Relaxed structures: Pm-3m Ca3SnO(100) on Fm-3m SrS(100)

4 cells of Ca3SnO(100) on 5 of SrS(100), with [010] along [01-3]; the film is strained by −0.9% and −0.9% in the plane and +0.8% along its normal. The learned potential PET-MAD placed the film on the substrate, for up to three pairs of terminations. DFT then relaxed up to 6 Å on each side of the interface, with the rest of the substrate held and the rest of the film rigid, and the same atoms of each slab alone.

The interface (60 Ca, 20 O, 30 S, 20 Sn and 30 Sr atoms), relaxed in r2SCAN+rVV10:
160
Lattice="4.2603 8.5205 0 -8.5205 4.2603 0 0 0 56" pbc="T T F"
S -8.517 4.264 7.216
S -4.257 4.264 7.216
S 0.004 4.264 7.216
S -4.257 8.524 7.216
S 0.004 8.524 7.216
Sr -2.126 2.133 7.262
Sr -6.387 6.393 7.262
Sr -2.126 6.393 7.262
Sr 2.134 6.393 7.262
Sr -2.126 10.653 7.262
S -2.127 2.134 10.22
Sr -8.516 4.264 10.204
Sr -4.255 4.264 10.204
Sr 0.005 4.264 10.204
S -6.387 6.395 10.22
S -2.127 6.395 10.22
S 2.133 6.395 10.22
Sr -4.255 8.524 10.204
Sr 0.005 8.524 10.204
S -2.127 10.655 10.22
S 0 0 13.226
Sr -2.13 2.13 13.226
S -4.26 4.26 13.226
S 0 4.26 13.226
Sr -6.39 6.39 13.226
Sr -2.13 6.39 13.226
Sr 2.13 6.39 13.226
S -4.26 8.521 13.226
S 0 8.521 13.226
Sr -2.13 10.651 13.226
Sr 0 0 16.239
S -2.13 2.13 16.239
Sr -4.26 4.26 16.239
Sr 0 4.26 16.239
S -6.39 6.39 16.239
S -2.13 6.39 16.239
S 2.13 6.39 16.239
Sr -4.26 8.521 16.239
Sr 0 8.521 16.239
S -2.13 10.651 16.239
S 0.011 4.246 19.223
Sr -2.136 6.393 19.247
Sr 2.12 6.427 19.2
S -4.274 8.53 19.218
Sr -2.149 2.103 19.268
S -8.499 4.268 19.317
S -4.27 4.257 19.278
Sr -6.375 6.377 19.255
S -0.021 8.513 19.251
Sr -2.121 10.644 19.26
Sr -0.002 4.174 22.126
S 2.082 6.424 22.124
S -2.115 2.149 22.24
S -2.198 6.33 22.226
Sr -4.304 8.665 22.175
Sr -4.264 4.194 22.295
S -2.116 10.628 22.286
Sr 0.003 0.06 22.391
S -6.337 6.418 22.367
Sr 0.035 8.482 22.4
O -0.415 7.752 24.721
O -4.579 9.287 24.675
Ca -2.245 9.298 24.848
Ca -1.522 5.892 24.895
Ca 2.065 6.522 24.882
Ca -5.611 7.396 25.007
Sn 0.647 4.306 26.879
Ca -2.539 3.019 27.004
Ca -0.168 7.825 27.032
Ca -6.806 5.092 27.13
Sn -3.571 6.371 27.117
Ca -4.457 9.701 27.132
Sn 2.943 8.522 27.183
Sn -1.365 10.736 27.361
Ca -1.371 5.347 29.376
Ca -5.663 7.467 29.447
Ca -0.327 2.148 29.476
O -2.427 3.213 29.488
Ca -4.555 4.291 29.535
O -6.72 5.356 29.51
Ca 1.804 6.417 29.476
O -0.303 7.481 29.514
Ca -2.436 8.515 29.529
O -4.593 9.58 29.517
Ca 0.762 9.618 29.594
Ca -3.517 11.727 29.611
Ca -2.445 3.212 31.911
Sn 0.75 4.277 31.911
Ca -6.705 5.343 31.911
Sn -3.51 6.408 31.911
Ca -0.315 7.473 31.911
Sn 2.88 8.538 31.911
Ca -4.575 9.603 31.911
Sn -1.38 10.668 31.911
Ca -0.315 2.147 34.334
O -2.445 3.212 34.334
Ca -4.575 4.277 34.334
O -6.705 5.343 34.334
Ca -1.38 5.343 34.334
Ca 1.815 6.408 34.334
Ca -5.64 7.473 34.334
O -0.315 7.473 34.334
Ca -2.445 8.538 34.334
O -4.575 9.603 34.334
Ca 0.75 9.603 34.334
Ca -3.51 11.733 34.334
Ca -2.445 3.212 36.758
Sn 0.75 4.277 36.758
Ca -6.705 5.343 36.758
Sn -3.51 6.408 36.758
Ca -0.315 7.473 36.758
Sn 2.88 8.538 36.758
Ca -4.575 9.603 36.758
Sn -1.38 10.668 36.758
Ca -0.315 2.147 39.182
O -2.445 3.212 39.182
Ca -4.575 4.277 39.182
O -6.705 5.343 39.182
Ca -1.38 5.343 39.182
Ca 1.815 6.408 39.182
Ca -5.64 7.473 39.182
O -0.315 7.473 39.182
Ca -2.445 8.538 39.182
O -4.575 9.603 39.182
Ca 0.75 9.603 39.182
Ca -3.51 11.733 39.182
Ca -2.445 3.212 41.606
Sn 0.75 4.277 41.606
Ca -6.705 5.343 41.606
Sn -3.51 6.408 41.606
Ca -0.315 7.473 41.606
Sn 2.88 8.538 41.606
Ca -4.575 9.603 41.606
Sn -1.38 10.668 41.606
Ca -1.38 5.343 43.924
Ca -5.641 7.473 43.924
Ca -0.322 2.136 44.009
O -2.456 3.193 43.98
Ca -4.582 4.266 44.009
O -6.717 5.324 43.98
Ca 1.82 6.422 44.045
Ca -2.44 8.552 44.045
O -0.309 7.491 44.053
O -4.569 9.621 44.053
Ca 0.75 9.605 44.129
Ca -3.51 11.735 44.129
Sn 0.757 4.292 46.246
Sn -3.504 6.422 46.246
Ca -2.334 3.437 46.431
Ca -6.595 5.567 46.431
Ca -0.425 7.254 46.483
Ca -4.685 9.384 46.483
Sn 2.879 8.54 46.59
Sn -1.381 10.67 46.59
Ca -0.105 2.577 48.715
O -2.476 3.164 48.731
Ca -4.365 4.707 48.715
O -6.737 5.294 48.731
Ca 0.845 9.798 48.697
Ca -3.415 11.928 48.697

The strained slab of Pm-3m Ca3SnO(100) alone (60 Ca, 20 O and 20 Sn atoms), relaxed in r2SCAN+rVV10:
100
Lattice="4.2603 8.5205 0 -8.5205 4.2603 0 0 0 38.4" pbc="T T F"
O -0.351 7.429 7.247
O -4.611 9.559 7.247
Ca -1.288 5.542 7.338
Ca 2.025 6.827 7.281
Ca -5.548 7.672 7.338
Ca -2.235 8.957 7.281
Sn 0.733 4.256 9.406
Sn -3.528 6.386 9.406
Ca -2.562 2.987 9.492
Ca -6.823 5.117 9.492
Ca -0.202 7.706 9.534
Ca -4.462 9.837 9.534
Sn 2.888 8.562 9.729
Sn -1.372 10.692 9.729
Ca -1.386 5.339 11.837
Ca -5.646 7.469 11.836
Ca -0.319 2.148 11.927
O -2.444 3.223 11.927
Ca -4.579 4.278 11.927
O -6.705 5.353 11.927
Ca 1.809 6.403 11.954
O -0.328 7.456 11.974
Ca -2.451 8.534 11.953
O -4.588 9.586 11.974
Ca 0.747 9.605 12.034
Ca -3.513 11.735 12.034
Ca -2.45 3.211 14.351
Sn 0.746 4.276 14.351
Ca -6.71 5.341 14.351
Sn -3.515 6.406 14.351
Ca -0.319 7.471 14.351
Sn 2.876 8.536 14.351
Ca -4.58 9.601 14.351
Sn -1.384 10.666 14.351
Ca -0.319 2.146 16.775
O -2.45 3.211 16.775
Ca -4.58 4.276 16.775
O -6.71 5.341 16.775
Ca -1.384 5.341 16.775
Ca 1.811 6.406 16.775
Ca -5.645 7.471 16.775
O -0.319 7.471 16.775
Ca -2.45 8.536 16.775
O -4.58 9.601 16.775
Ca 0.746 9.601 16.775
Ca -3.515 11.731 16.775
Ca -2.45 3.211 19.199
Sn 0.746 4.276 19.199
Ca -6.71 5.341 19.199
Sn -3.515 6.406 19.199
Ca -0.319 7.471 19.199
Sn 2.876 8.536 19.199
Ca -4.58 9.601 19.199
Sn -1.384 10.666 19.199
Ca -0.319 2.146 21.622
O -2.45 3.211 21.622
Ca -4.58 4.276 21.622
O -6.71 5.341 21.622
Ca -1.384 5.341 21.622
Ca 1.811 6.406 21.622
Ca -5.645 7.471 21.622
O -0.319 7.471 21.622
Ca -2.45 8.536 21.622
O -4.58 9.601 21.622
Ca 0.746 9.601 21.622
Ca -3.515 11.731 21.622
Ca -2.45 3.211 24.046
Sn 0.746 4.276 24.046
Ca -6.71 5.341 24.046
Sn -3.515 6.406 24.046
Ca -0.319 7.471 24.046
Sn 2.876 8.536 24.046
Ca -4.58 9.601 24.046
Sn -1.384 10.666 24.046
Ca -0.327 2.134 26.45
O -2.461 3.192 26.421
Ca -4.587 4.264 26.45
O -6.721 5.322 26.421
Ca -1.385 5.341 26.364
Ca -5.645 7.471 26.364
Ca 1.816 6.42 26.485
O -0.313 7.489 26.493
Ca -2.445 8.55 26.485
O -4.573 9.619 26.493
Ca 0.746 9.603 26.569
Ca -3.514 11.733 26.569
Sn 0.752 4.29 28.686
Sn -3.508 6.421 28.686
Ca -2.339 3.435 28.871
Ca -6.599 5.566 28.871
Ca -0.43 7.252 28.923
Ca -4.69 9.383 28.923
Sn 2.874 8.538 29.03
Sn -1.386 10.668 29.03
Ca 0.84 9.796 31.137
Ca -3.42 11.926 31.137
Ca -0.109 2.575 31.156
O -2.481 3.162 31.172
Ca -4.369 4.705 31.156
O -6.741 5.292 31.172
